Relaxed structures from a DFT study of an adlayer of SiH on Ru(10-11)

They can include metastable forms and reference structures, such as a clean host or a free molecule. Learned potentials proposed many of the starting structures, and made any amorphous part.

A slab (H9Ru56Si9), relaxed in rev-vdW-DF2 with the first 28 atoms held:
74
Lattice="9.7555 0 0 -4.8777 9.4871 0 0 0 22.5" pbc="T T F"
Ru 3.493 0 6
Ru 8.371 1.355 6
Ru 3.493 2.711 6
Ru -1.385 4.066 6
Ru 3.493 5.421 6
Ru -1.385 6.777 6
Ru 3.493 8.132 6
Ru 0.866 0 6.343
Ru 5.743 1.355 6.343
Ru 0.866 2.711 6.343
Ru 5.744 4.066 6.343
Ru 0.866 5.421 6.343
Ru 5.744 6.777 6.343
Ru 0.866 8.132 6.343
Ru 7.241 0 8.058
Ru 2.363 1.355 8.058
Ru 7.241 2.711 8.058
Ru 2.363 4.066 8.058
Ru -2.515 5.421 8.058
Ru 2.363 6.777 8.058
Ru -2.515 8.132 8.058
Ru 4.614 0 8.401
Ru -0.264 1.355 8.401
Ru 4.614 2.711 8.401
Ru -0.264 4.066 8.401
Ru 4.614 5.421 8.401
Ru -0.264 6.777 8.401
Ru 4.614 8.132 8.401
Ru 1.223 0.003 10.104
Ru 6.09 1.359 10.089
Ru 1.218 2.707 10.124
Ru 6.083 4.069 10.082
Ru 1.212 5.419 10.129
Ru 6.089 6.791 10.071
Ru 1.215 8.125 10.106
Ru 3.491 6.772 10.433
Ru 8.354 0.001 10.49
Ru 3.495 1.333 10.478
Ru -1.378 2.752 10.479
Ru 3.46 4.065 10.504
Ru -1.396 5.419 10.529
Ru -1.383 8.121 10.504
Ru 5.035 5.443 12.15
Ru 0.119 1.346 12.168
Ru 5.031 2.711 12.156
Ru 0.133 6.77 12.212
Ru 5.011 8.132 12.155
Ru 0.125 4.059 12.292
Ru 0.149 9.476 12.28
Ru 7.251 1.346 12.454
Ru 2.413 2.723 12.539
Ru 7.224 4.054 12.519
Ru -2.524 6.761 12.487
Ru 2.388 8.116 12.469
Ru -2.471 9.483 12.543
Ru 2.421 5.452 12.568
Si 3.84 1.384 13.886
Si -1.099 2.574 13.873
Si 4.097 4.1 13.854
Si -1.108 5.426 13.887
Si 3.912 6.883 13.871
Si -1.064 8.083 13.89
Si -4.248 9.486 14.032
Si 1.48 4.091 14.233
Si 1.663 9.476 14.195
H 4.221 4.088 15.349
H 4.046 1.389 15.372
H -0.913 2.629 15.363
H -0.93 5.407 15.379
H 4.13 6.836 15.355
H -0.895 8.098 15.382
H -4.524 9.473 15.509
H 6.376 0.001 15.686
H 1.33 4.057 15.722

A slab (H9Ru56Si9), relaxed in rev-vdW-DF2 with the first 28 atoms held:
74
Lattice="9.7555 0 0 -4.8777 9.4871 0 0 0 22.5" pbc="T T F"
Ru 3.493 0 6
Ru 8.371 1.355 6
Ru 3.493 2.711 6
Ru -1.385 4.066 6
Ru 3.493 5.421 6
Ru -1.385 6.777 6
Ru 3.493 8.132 6
Ru 0.866 0 6.343
Ru 5.743 1.355 6.343
Ru 0.866 2.711 6.343
Ru 5.744 4.066 6.343
Ru 0.866 5.421 6.343
Ru 5.744 6.777 6.343
Ru 0.866 8.132 6.343
Ru 7.241 0 8.058
Ru 2.363 1.355 8.058
Ru 7.241 2.711 8.058
Ru 2.363 4.066 8.058
Ru -2.515 5.421 8.058
Ru 2.363 6.777 8.058
Ru -2.515 8.132 8.058
Ru 4.614 0 8.401
Ru -0.264 1.355 8.401
Ru 4.614 2.711 8.401
Ru -0.264 4.066 8.401
Ru 4.614 5.421 8.401
Ru -0.264 6.777 8.401
Ru 4.614 8.132 8.401
Ru 1.221 0.001 10.112
Ru 6.093 1.359 10.116
Ru 1.216 2.709 10.117
Ru 6.099 4.069 10.113
Ru 1.22 5.419 10.066
Ru 6.094 6.779 10.09
Ru 1.221 8.138 10.066
Ru 3.478 1.363 10.511
Ru 8.356 2.7 10.509
Ru 3.492 4.082 10.481
Ru -1.399 5.445 10.451
Ru 3.473 6.776 10.493
Ru -1.4 8.11 10.451
Ru 3.491 9.47 10.482
Ru 0.161 4.095 12.147
Ru 0.158 6.776 12.138
Ru 0.16 9.454 12.147
Ru 0.14 1.326 12.244
Ru 5.019 2.736 12.246
Ru 5.024 5.44 12.182
Ru 5.024 8.11 12.182
Ru 2.358 5.451 12.502
Ru -2.499 6.775 12.511
Ru 2.36 8.1 12.5
Ru 7.266 1.342 12.571
Ru 2.389 2.722 12.573
Ru 7.286 4.12 12.557
Ru -2.471 9.432 12.552
Si 3.969 1.284 13.832
Si -0.91 2.776 13.831
Si 3.789 4.132 13.877
Si -0.905 5.454 13.858
Si 3.925 6.775 13.875
Si -0.909 8.096 13.857
Si 3.788 9.416 13.877
Si 1.457 1.303 14.224
Si 6.335 2.764 14.224
H 4.124 1.299 15.325
H -0.753 2.76 15.325
H -0.706 5.442 15.344
H -0.714 8.107 15.344
H 4.004 4.103 15.362
H 4.095 6.773 15.366
H 4.004 9.447 15.361
H 1.289 1.286 15.708
H 6.167 2.771 15.709

A slab (H11Ru56Si11), relaxed in rev-vdW-DF2 with the first 28 atoms held:
78
Lattice="9.7555 0 0 -4.8777 9.4871 0 0 0 22.5" pbc="T T F"
Ru 3.493 0 6
Ru 8.371 1.355 6
Ru 3.493 2.711 6
Ru -1.385 4.066 6
Ru 3.493 5.421 6
Ru -1.385 6.777 6
Ru 3.493 8.132 6
Ru 0.866 0 6.343
Ru 5.743 1.355 6.343
Ru 0.866 2.711 6.343
Ru 5.744 4.066 6.343
Ru 0.866 5.421 6.343
Ru 5.744 6.777 6.343
Ru 0.866 8.132 6.343
Ru 7.241 0 8.058
Ru 2.363 1.355 8.058
Ru 7.241 2.711 8.058
Ru 2.363 4.066 8.058
Ru -2.515 5.421 8.058
Ru 2.363 6.777 8.058
Ru -2.515 8.132 8.058
Ru 4.614 0 8.401
Ru -0.264 1.355 8.401
Ru 4.614 2.711 8.401
Ru -0.264 4.066 8.401
Ru 4.614 5.421 8.401
Ru -0.264 6.777 8.401
Ru 4.614 8.132 8.401
Ru 6.107 1.365 10.097
Ru 1.229 2.706 10.098
Ru 6.116 4.074 10.138
Ru 1.218 5.417 10.054
Ru 1.217 8.14 10.053
Ru -3.64 9.485 10.138
Ru 6.113 6.78 10.158
Ru 3.49 1.384 10.474
Ru 8.366 2.682 10.471
Ru 3.511 4.096 10.481
Ru -1.402 5.421 10.458
Ru 3.499 6.775 10.513
Ru -1.401 8.133 10.458
Ru 3.509 9.457 10.48
Ru 0.159 4.068 12.124
Ru 0.17 6.777 12.108
Ru 0.16 9.484 12.126
Ru 0.141 1.337 12.227
Ru 5.02 2.731 12.23
Ru 4.992 5.431 12.274
Ru 4.992 8.124 12.273
Ru 7.282 1.347 12.519
Ru 2.406 2.72 12.518
Ru 2.35 5.424 12.462
Ru 2.35 8.126 12.462
Ru 7.309 4.079 12.645
Ru -2.447 9.479 12.642
Ru -2.414 6.779 12.68
Si 3.99 1.314 13.838
Si -0.89 2.751 13.838
Si 3.683 4.102 13.899
Si -0.692 5.428 13.856
Si 3.64 6.775 13.905
Si -0.694 8.125 13.856
Si 3.679 9.448 13.899
Si 1.448 1.492 14.225
Si 6.326 2.579 14.226
Si 6.296 5.404 14.267
Si -3.461 8.155 14.265
H 4.107 1.321 15.337
H -0.77 2.743 15.337
H -0.555 5.416 15.35
H 8.779 0.017 15.385
H 3.899 4.046 15.385
H 3.872 6.774 15.392
H -0.558 8.137 15.35
H 1.319 1.482 15.715
H 6.197 2.588 15.716
H 6.155 5.383 15.756
H -3.602 8.176 15.755

A slab (H11Ru56Si11), relaxed in rev-vdW-DF2 with the first 28 atoms held:
78
Lattice="9.7555 0 0 -4.8777 9.4871 0 0 0 22.5" pbc="T T F"
Ru 3.493 0 6
Ru 8.371 1.355 6
Ru 3.493 2.711 6
Ru -1.385 4.066 6
Ru 3.493 5.421 6
Ru -1.385 6.777 6
Ru 3.493 8.132 6
Ru 0.866 0 6.343
Ru 5.743 1.355 6.343
Ru 0.866 2.711 6.343
Ru 5.744 4.066 6.343
Ru 0.866 5.421 6.343
Ru 5.744 6.777 6.343
Ru 0.866 8.132 6.343
Ru 7.241 0 8.058
Ru 2.363 1.355 8.058
Ru 7.241 2.711 8.058
Ru 2.363 4.066 8.058
Ru -2.515 5.421 8.058
Ru 2.363 6.777 8.058
Ru -2.515 8.132 8.058
Ru 4.614 0 8.401
Ru -0.264 1.355 8.401
Ru 4.614 2.711 8.401
Ru -0.264 4.066 8.401
Ru 4.614 5.421 8.401
Ru -0.264 6.777 8.401
Ru 4.614 8.132 8.401
Ru 1.233 -0.001 10.085
Ru 6.109 1.361 10.13
Ru 1.22 2.709 10.116
Ru 1.217 5.419 10.112
Ru 6.109 6.784 10.109
Ru 1.221 8.133 10.071
Ru 6.102 4.07 10.158
Ru 3.507 6.756 10.44
Ru 3.502 1.348 10.488
Ru -1.394 2.721 10.472
Ru 3.484 4.068 10.53
Ru -1.389 5.431 10.494
Ru -1.373 8.153 10.464
Ru 3.492 9.474 10.463
Ru 0.129 1.325 12.132
Ru 0.134 4.061 12.244
Ru 5.006 5.464 12.249
Ru 0.14 6.792 12.161
Ru 4.995 8.14 12.152
Ru 5.015 2.691 12.254
Ru 0.137 9.473 12.263
Ru 2.381 8.129 12.398
Ru 2.39 2.714 12.539
Ru -2.466 6.793 12.494
Ru -2.474 9.473 12.507
Ru 7.281 1.305 12.565
Ru 2.39 5.461 12.56
Ru 7.296 4.074 12.72
Si 3.889 4.1 13.849
Si 3.719 1.333 13.906
Si -0.881 2.535 13.868
Si -0.889 5.503 13.874
Si 3.757 6.964 13.878
Si -1.061 8.116 13.888
Si -4.24 9.479 14.015
Si 1.441 4.091 14.233
Si 6.297 5.619 14.234
Si 1.614 9.282 14.203
Si 6.309 2.619 14.255
H 4.066 4.084 15.343
H 3.921 1.336 15.393
H -0.729 2.577 15.364
H -0.757 5.502 15.37
H 3.936 6.918 15.37
H -0.912 8.112 15.381
H 0.398 0.012 15.499
H 6.141 2.602 15.741
H 1.3 4.058 15.722
H 6.151 5.67 15.722
H 1.445 9.228 15.693

A slab (H11Ru56Si11), relaxed in rev-vdW-DF2 with the first 28 atoms held:
78
Lattice="9.7555 0 0 -4.8777 9.4871 0 0 0 22.5" pbc="T T F"
Ru 3.493 0 6
Ru 8.371 1.355 6
Ru 3.493 2.711 6
Ru -1.385 4.066 6
Ru 3.493 5.421 6
Ru -1.385 6.777 6
Ru 3.493 8.132 6
Ru 0.866 0 6.343
Ru 5.743 1.355 6.343
Ru 0.866 2.711 6.343
Ru 5.744 4.066 6.343
Ru 0.866 5.421 6.343
Ru 5.744 6.777 6.343
Ru 0.866 8.132 6.343
Ru 7.241 0 8.058
Ru 2.363 1.355 8.058
Ru 7.241 2.711 8.058
Ru 2.363 4.066 8.058
Ru -2.515 5.421 8.058
Ru 2.363 6.777 8.058
Ru -2.515 8.132 8.058
Ru 4.614 0 8.401
Ru -0.264 1.355 8.401
Ru 4.614 2.711 8.401
Ru -0.264 4.066 8.401
Ru 4.614 5.421 8.401
Ru -0.264 6.777 8.401
Ru 4.614 8.132 8.401
Ru 1.221 0.006 10.098
Ru 1.224 2.715 10.108
Ru 6.114 4.061 10.087
Ru 1.234 5.43 10.094
Ru 6.098 6.777 10.064
Ru 1.238 8.133 10.143
Ru 6.109 1.356 10.153
Ru 3.504 4.052 10.444
Ru 8.36 0.012 10.476
Ru 3.49 1.353 10.516
Ru -1.385 2.72 10.486
Ru -1.372 5.457 10.464
Ru 3.483 6.76 10.463
Ru -1.374 8.11 10.488
Ru 5.03 5.412 12.137
Ru 5.029 8.115 12.13
Ru 0.14 1.364 12.225
Ru 5.013 2.739 12.23
Ru 0.142 4.093 12.162
Ru 0.132 9.46 12.248
Ru 0.116 6.764 12.262
Ru 2.39 2.732 12.538
Ru 7.285 4.092 12.495
Ru 2.42 5.42 12.477
Ru -2.526 6.764 12.469
Ru -2.498 9.476 12.54
Ru 7.294 1.37 12.698
Ru 2.428 8.085 12.67
Si 3.889 1.36 13.834
Si -0.889 2.81 13.86
Si 3.773 4.12 13.877
Si -1.129 5.429 13.889
Si 4.163 6.749 13.858
Si -1.205 8.084 13.905
Si 4.013 9.415 13.866
Si 1.445 1.38 14.223
Si 6.298 2.922 14.225
Si 1.45 6.552 14.227
Si 1.407 9.448 14.268
H 4.052 1.378 15.33
H -0.764 2.791 15.357
H 3.961 4.104 15.366
H -0.959 5.406 15.382
H 4.256 6.737 15.355
H -0.965 8.115 15.388
H 4.171 9.422 15.36
H 1.309 1.379 15.711
H 6.16 2.957 15.713
H 1.327 6.527 15.718
H 1.252 9.435 15.755

A slab (H11Ru56Si11), relaxed in rev-vdW-DF2 with the first 28 atoms held:
78
Lattice="9.7555 0 0 -4.8777 9.4871 0 0 0 22.5" pbc="T T F"
Ru 3.493 0 6
Ru 8.371 1.355 6
Ru 3.493 2.711 6
Ru -1.385 4.066 6
Ru 3.493 5.421 6
Ru -1.385 6.777 6
Ru 3.493 8.132 6
Ru 0.866 0 6.343
Ru 5.743 1.355 6.343
Ru 0.866 2.711 6.343
Ru 5.744 4.066 6.343
Ru 0.866 5.421 6.343
Ru 5.744 6.777 6.343
Ru 0.866 8.132 6.343
Ru 7.241 0 8.058
Ru 2.363 1.355 8.058
Ru 7.241 2.711 8.058
Ru 2.363 4.066 8.058
Ru -2.515 5.421 8.058
Ru 2.363 6.777 8.058
Ru -2.515 8.132 8.058
Ru 4.614 0 8.401
Ru -0.264 1.355 8.401
Ru 4.614 2.711 8.401
Ru -0.264 4.066 8.401
Ru 4.614 5.421 8.401
Ru -0.264 6.777 8.401
Ru 4.614 8.132 8.401
Ru 1.228 2.713 10.047
Ru 6.112 1.359 10.106
Ru 6.113 4.067 10.105
Ru 1.231 5.431 10.101
Ru 6.104 6.778 10.144
Ru 1.226 8.136 10.145
Ru -3.647 9.483 10.103
Ru -1.374 2.712 10.428
Ru 8.359 0.007 10.478
Ru 3.504 1.378 10.471
Ru 3.504 4.044 10.472
Ru -1.396 5.413 10.48
Ru 3.491 6.762 10.497
Ru -1.387 8.148 10.498
Ru 0.16 1.378 12.131
Ru 0.158 4.044 12.131
Ru 5.009 0.048 12.231
Ru 5.001 2.711 12.202
Ru 5.007 5.375 12.227
Ru 0.135 6.764 12.23
Ru 5.013 8.145 12.23
Ru 2.355 2.71 12.445
Ru 2.393 0.031 12.541
Ru 7.303 1.406 12.511
Ru 7.3 4.018 12.508
Ru 2.391 5.392 12.539
Ru -2.484 6.749 12.69
Ru 2.394 8.161 12.69
Si 8.841 0.109 13.848
Si -0.916 5.313 13.847
Si 3.737 1.433 13.896
Si -0.873 2.711 13.856
Si 3.735 3.988 13.895
Si 3.913 6.745 13.85
Si -0.963 8.162 13.851
Si 6.285 0.24 14.226
Si 6.283 5.186 14.224
Si 1.426 6.653 14.243
Si -3.451 8.258 14.244
H 8.985 0.093 15.343
H -0.703 2.712 15.346
H -0.772 5.328 15.343
H 4.087 6.742 15.344
H -0.791 8.162 15.345
H 3.916 1.371 15.387
H 3.916 4.051 15.385
H 6.155 0.241 15.716
H 6.151 5.181 15.714
H 1.285 6.657 15.732
H -3.592 8.251 15.733

A slab (H14Ru56Si14), relaxed in rev-vdW-DF2 with the first 28 atoms held:
84
Lattice="9.7555 0 0 -4.8777 9.4871 0 0 0 22.5" pbc="T T F"
Ru 3.493 0 6
Ru 8.371 1.355 6
Ru 3.493 2.711 6
Ru -1.385 4.066 6
Ru 3.493 5.421 6
Ru -1.385 6.777 6
Ru 3.493 8.132 6
Ru 0.866 0 6.343
Ru 5.743 1.355 6.343
Ru 0.866 2.711 6.343
Ru 5.744 4.066 6.343
Ru 0.866 5.421 6.343
Ru 5.744 6.777 6.343
Ru 0.866 8.132 6.343
Ru 7.241 0 8.058
Ru 2.363 1.355 8.058
Ru 7.241 2.711 8.058
Ru 2.363 4.066 8.058
Ru -2.515 5.421 8.058
Ru 2.363 6.777 8.058
Ru -2.515 8.132 8.058
Ru 4.614 0 8.401
Ru -0.264 1.355 8.401
Ru 4.614 2.711 8.401
Ru -0.264 4.066 8.401
Ru 4.614 5.421 8.401
Ru -0.264 6.777 8.401
Ru 4.614 8.132 8.401
Ru 1.248 0.002 10.116
Ru 6.126 1.357 10.116
Ru 1.248 2.712 10.116
Ru 6.126 4.068 10.116
Ru 1.248 5.423 10.116
Ru 6.126 6.778 10.116
Ru 1.248 8.134 10.116
Ru 3.49 1.354 10.457
Ru -1.388 2.709 10.457
Ru 3.49 4.064 10.457
Ru -1.388 5.42 10.457
Ru 3.49 6.775 10.457
Ru -1.388 8.13 10.457
Ru 3.49 9.486 10.457
Ru 4.999 0.005 12.186
Ru 0.121 1.36 12.186
Ru 4.999 2.715 12.186
Ru 0.121 4.071 12.186
Ru 4.998 5.426 12.186
Ru 0.121 6.781 12.186
Ru 4.998 8.136 12.186
Ru 2.396 0.004 12.636
Ru 7.273 1.36 12.636
Ru 2.396 2.715 12.636
Ru 7.273 4.07 12.636
Ru 2.396 5.426 12.636
Ru -2.482 6.781 12.636
Ru 2.396 8.136 12.636
Si 8.797 0.005 13.858
Si 3.919 1.36 13.857
Si -0.959 2.716 13.858
Si 3.919 4.071 13.857
Si -0.959 5.426 13.857
Si 3.919 6.781 13.858
Si -0.959 8.137 13.857
Si 6.245 0.004 14.252
Si 1.368 1.359 14.252
Si 6.245 2.715 14.252
Si 1.368 4.07 14.252
Si 6.245 5.425 14.252
Si 1.367 6.78 14.252
Si -3.51 8.136 14.252
H 8.882 0.004 15.361
H 4.003 1.358 15.361
H -0.873 2.714 15.361
H 4.004 4.069 15.361
H -0.874 5.425 15.361
H 4.004 6.78 15.361
H -0.875 8.135 15.361
H 6.189 0.007 15.748
H 1.315 1.362 15.748
H 6.19 2.717 15.749
H 1.314 4.072 15.749
H 6.191 5.428 15.749
H 1.312 6.783 15.749
H -3.563 8.139 15.748

A slab (H14Ru56Si14), relaxed in rev-vdW-DF2 with the first 28 atoms held:
84
Lattice="9.7555 0 0 -4.8777 9.4871 0 0 0 22.5" pbc="T T F"
Ru 3.493 0 6
Ru 8.371 1.355 6
Ru 3.493 2.711 6
Ru -1.385 4.066 6
Ru 3.493 5.421 6
Ru -1.385 6.777 6
Ru 3.493 8.132 6
Ru 0.866 0 6.343
Ru 5.743 1.355 6.343
Ru 0.866 2.711 6.343
Ru 5.744 4.066 6.343
Ru 0.866 5.421 6.343
Ru 5.744 6.777 6.343
Ru 0.866 8.132 6.343
Ru 7.241 0 8.058
Ru 2.363 1.355 8.058
Ru 7.241 2.711 8.058
Ru 2.363 4.066 8.058
Ru -2.515 5.421 8.058
Ru 2.363 6.777 8.058
Ru -2.515 8.132 8.058
Ru 4.614 0 8.401
Ru -0.264 1.355 8.401
Ru 4.614 2.711 8.401
Ru -0.264 4.066 8.401
Ru 4.614 5.421 8.401
Ru -0.264 6.777 8.401
Ru 4.614 8.132 8.401
Ru 6.095 1.353 10.121
Ru 1.216 2.724 10.125
Ru 6.09 4.075 10.121
Ru 1.227 5.432 10.095
Ru 6.125 6.783 10.091
Ru 1.234 8.134 10.118
Ru -3.639 9.48 10.13
Ru 3.488 4.069 10.445
Ru 3.494 9.475 10.444
Ru 3.493 1.336 10.471
Ru -1.385 2.717 10.465
Ru -1.357 5.417 10.479
Ru 3.534 6.801 10.472
Ru -1.362 8.148 10.476
Ru 0.125 1.37 12.162
Ru 4.985 2.718 12.177
Ru 0.117 4.048 12.331
Ru 5.003 5.411 12.267
Ru 0.138 6.774 12.325
Ru 2.412 5.409 12.412
Ru -2.462 6.766 12.444
Ru 2.422 8.137 12.44
Ru 2.393 0.013 12.465
Ru 7.285 1.355 12.486
Ru 2.374 2.688 12.52
Ru 7.226 4.031 12.486
Ru 5.045 8.164 12.62
Ru 5.037 0.031 12.689
Si -1.206 2.711 13.898
Si 3.66 4.072 13.883
Si -1.33 5.39 13.909
Si 3.532 6.756 13.93
Si 8.488 0.012 13.95
Si 3.605 1.385 13.987
Si -1.351 8.117 13.959
Si 1.053 5.241 14.203
Si 5.909 6.537 14.213
Si 1.081 7.948 14.272
Si 1.133 2.176 14.447
Si 6.013 3.5 14.425
Si 6.089 1.224 14.544
Si -3.682 9.366 14.528
H -1.265 2.743 15.409
H 3.561 4.125 15.386
H -1.313 5.41 15.415
H 3.513 6.712 15.435
H 3.624 1.415 15.501
H -1.244 7.991 15.454
H 3.693 9.483 15.458
H 5.992 4.252 15.729
H 1.171 5.175 15.692
H 6.001 6.419 15.695
H 1.145 2.93 15.753
H 1.145 7.797 15.757
H 6.291 0.536 15.87
H -3.548 8.657 15.851
